Relaxed structures: TeS2

In TeS2, one S atom in 16 was replaced by Se or Bi. All runs used one cell of 24 atoms, in which the atoms and the lattice relaxed.

TeS2 (C2), relaxed in r2SCAN+D3(BJ) (VASP):
{"group": "C2", "cell": {"a": 7.916, "b": 4.185, "c": 4.904, "beta": 90.19}, "sites": [["S", "4c", 0.0959, 0.3582, 0.3569], ["Te", "2a", 0, 0.9858, 0]]}

TeS2 (C2), relaxed in rev-vdW-DF2 (VASP):
{"group": "C2", "cell": {"a": 7.642, "b": 4.009, "c": 5.002, "beta": 90.93}, "sites": [["S", "4c", 0.1014, 0.6308, 0.6458], ["Te", "2a", 0, 0.0361, 0]]}

TeS2 (C2), relaxed in LDA (SIESTA) (doubtful: it relaxed to a cell whose proportions differ from the given one's by over 8%):
{"group": "C2", "cell": {"a": 7.088, "b": 3.892, "c": 5.041, "beta": 90.61}, "sites": [["S", "4c", 0.1102, 0.6188, 0.6462], ["Te", "2a", 0, 0.0603, 0]]}

Se substituting for S in TeS2 (C2), 1 in 16, relaxed in r2SCAN+D3(BJ) (VASP):
24
Lattice="-7.8896 -0.015 -4.9778 7.9565 0.0108 -4.8754 0.0204 -8.3695 -4.93" pbc="T T T"
S -3.129 -7.788 -11.628
S 0.821 -5.708 -11.611
Te 0.046 -8.303 -9.864
Te -3.907 -6.22 -9.897
Te 0.082 -4.125 -9.87
Te 4.012 -6.204 -9.781
S -4.71 -7.78 -8.206
S 3.247 -7.776 -8.06
S -0.723 -5.653 -8.122
S 7.203 -5.654 -8.055
S -4.688 -3.643 -8.106
S 3.228 -3.546 -8.06
S -0.693 -1.519 -8.1
Se -3.045 -7.851 -6.692
S 0.778 -5.703 -6.693
S -3.18 -3.621 -6.688
S 0.816 -1.469 -6.682
S 4.74 -3.542 -6.643
Te -3.945 -2.038 -4.958
Te -0.001 -8.313 -4.933
Te 0.041 -4.137 -4.937
Te 3.969 -2.024 -4.866
S -0.716 -1.523 -3.192
S 0.776 -1.479 -1.759

Se substituting for S in TeS2 (C2), 1 in 16, relaxed in rev-vdW-DF2 (VASP):
24
Lattice="-7.5457 -0.0178 -5.0086 7.6979 0.0112 -5.0455 0.0614 -8.0423 -5.0326" pbc="T T T"
S -2.869 -7.523 -11.824
S 0.948 -5.526 -11.836
Te 0.134 -7.895 -10.072
Te -3.685 -5.895 -10.055
Te 0.157 -3.884 -10.069
Te 3.953 -5.862 -10.016
S -4.5 -7.531 -8.343
S 3.156 -7.511 -8.274
S -0.66 -5.487 -8.292
S 6.971 -5.485 -8.291
S 3.125 -3.442 -8.27
S -0.647 -1.499 -8.275
S -4.491 -3.547 -8.245
Se -2.795 -7.576 -6.773
S 0.857 -5.513 -6.821
S -2.966 -3.526 -6.79
S 4.654 -3.457 -6.817
S 0.876 -1.465 -6.813
Te 0.051 -7.906 -5.036
Te 0.076 -3.892 -5.034
Te -3.757 -1.868 -5.029
Te 3.871 -1.864 -5.009
S -0.718 -1.499 -3.267
S 0.795 -1.475 -1.797

Se substituting for S in TeS2 (C2), 1 in 16, relaxed in LDA (SIESTA) (doubtful: it relaxed to a cell whose proportions differ from the given one's by over 8%):
24
Lattice="-7.0448 0.003 -5.0677 7.1682 0 -5.0645 0.0643 -7.7989 -5.0636" pbc="T T T"
S -2.641 -7.329 -11.921
S 0.935 -5.401 -11.919
Te 0.132 -7.558 -10.145
Te -3.459 -5.607 -10.138
Te 3.669 -5.571 -10.075
Te 0.136 -3.665 -10.139
S -4.315 -7.34 -8.441
S -0.669 -5.365 -8.357
S 2.869 -7.328 -8.332
S 6.442 -5.381 -8.332
S -4.256 -3.481 -8.312
S 2.853 -3.386 -8.318
S -0.662 -1.489 -8.339
S 0.864 -5.383 -6.87
S 0.877 -1.47 -6.859
Se -2.562 -7.371 -6.816
S -2.703 -3.457 -6.841
S 4.401 -3.409 -6.846
Te 0.076 -7.574 -5.073
Te 0.073 -3.674 -5.067
Te -3.512 -1.697 -5.073
Te 3.602 -1.73 -5.025
S -0.712 -1.502 -3.294
S 0.819 -1.492 -1.809

Bi substituting for S in TeS2 (C2), 1 in 16, relaxed in r2SCAN+D3(BJ) (VASP):
24
Lattice="-7.9574 -0.016 -5.0903 7.9334 -0.049 -4.8487 0.0027 -8.3865 -5.0194" pbc="T T T"
S -3.141 -7.739 -11.759
S 0.772 -5.771 -11.717
Te -4.015 -6.178 -10.058
Te 0.023 -8.36 -9.994
Te -0.052 -4.219 -9.992
Te 3.878 -6.204 -9.762
S -4.921 -7.815 -8.495
S -0.723 -5.775 -8.161
S -4.821 -3.717 -8.153
S 3.346 -7.951 -8.077
S 7.245 -5.747 -8.083
S 3.053 -3.367 -8.122
S -0.821 -1.594 -8.146
Bi -2.873 -7.924 -6.888
S 0.823 -5.783 -6.78
S 4.583 -3.524 -6.762
S -3.401 -3.748 -6.74
S 0.712 -1.504 -6.748
Te -4.054 -1.923 -5.076
Te 0.091 -4.204 -5.025
Te 4.067 -1.88 -4.998
Te 7.912 -0.061 -4.855
S -0.721 -1.625 -3.245
S 0.74 -1.58 -1.783

Bi substituting for S in TeS2 (C2), 1 in 16, relaxed in rev-vdW-DF2 (VASP):
24
Lattice="-7.6736 0.0084 -5.1272 7.7153 -0.0575 -4.985 0.053 -8.115 -5.0953" pbc="T T T"
S -2.994 -7.53 -11.947
S 0.878 -5.62 -11.913
Te 0.105 -8 -10.176
Te -3.84 -5.857 -10.209
Te 0.038 -3.971 -10.182
Te 3.868 -5.909 -9.981
S -4.716 -7.565 -8.591
S 3.203 -7.701 -8.278
S -0.668 -5.613 -8.314
S 7.044 -5.632 -8.275
S 2.972 -3.315 -8.272
S -0.763 -1.562 -8.309
S -4.633 -3.674 -8.232
Bi -2.643 -7.666 -6.956
S 0.887 -5.617 -6.885
S 4.529 -3.471 -6.888
S 0.781 -1.494 -6.861
S -3.166 -3.639 -6.809
Te 0.077 -8.038 -5.097
Te 0.118 -3.985 -5.1
Te 3.927 -1.808 -5.071
Te -3.914 -1.747 -5.084
S -0.694 -1.608 -3.31
S 0.797 -1.58 -1.822

Bi substituting for S in TeS2 (C2), 1 in 16, relaxed in LDA (SIESTA) (doubtful: it relaxed to a cell whose proportions differ from the given one's by over 8%):
24
Lattice="-7.2093 -0.0284 -5.1746 7.1325 0.0072 -4.8434 -0.0613 -8.0179 -5.0246" pbc="T T T"
S -2.992 -7.553 -11.897
S 0.66 -5.654 -11.796
Te -0.092 -7.75 -10.092
Te -3.766 -5.697 -10.097
Te -0.07 -3.752 -10.072
Te 3.457 -5.652 -9.873
S -4.595 -7.57 -8.509
S -0.779 -5.53 -8.266
S -0.785 -1.574 -8.255
S 2.705 -7.557 -8.167
S -4.533 -3.795 -8.224
S 6.321 -5.591 -8.095
S 2.623 -3.315 -8.107
Bi -2.511 -7.613 -6.872
S 0.771 -5.551 -6.811
S -2.989 -3.677 -6.816
S 0.76 -1.527 -6.777
S 4.167 -3.432 -6.693
Te -3.711 -1.655 -5.085
Te 0.026 -7.805 -5.029
Te -0.02 -3.81 -5.02
Te 3.519 -1.635 -4.901
S -0.702 -1.636 -3.272
S 0.837 -1.618 -1.813
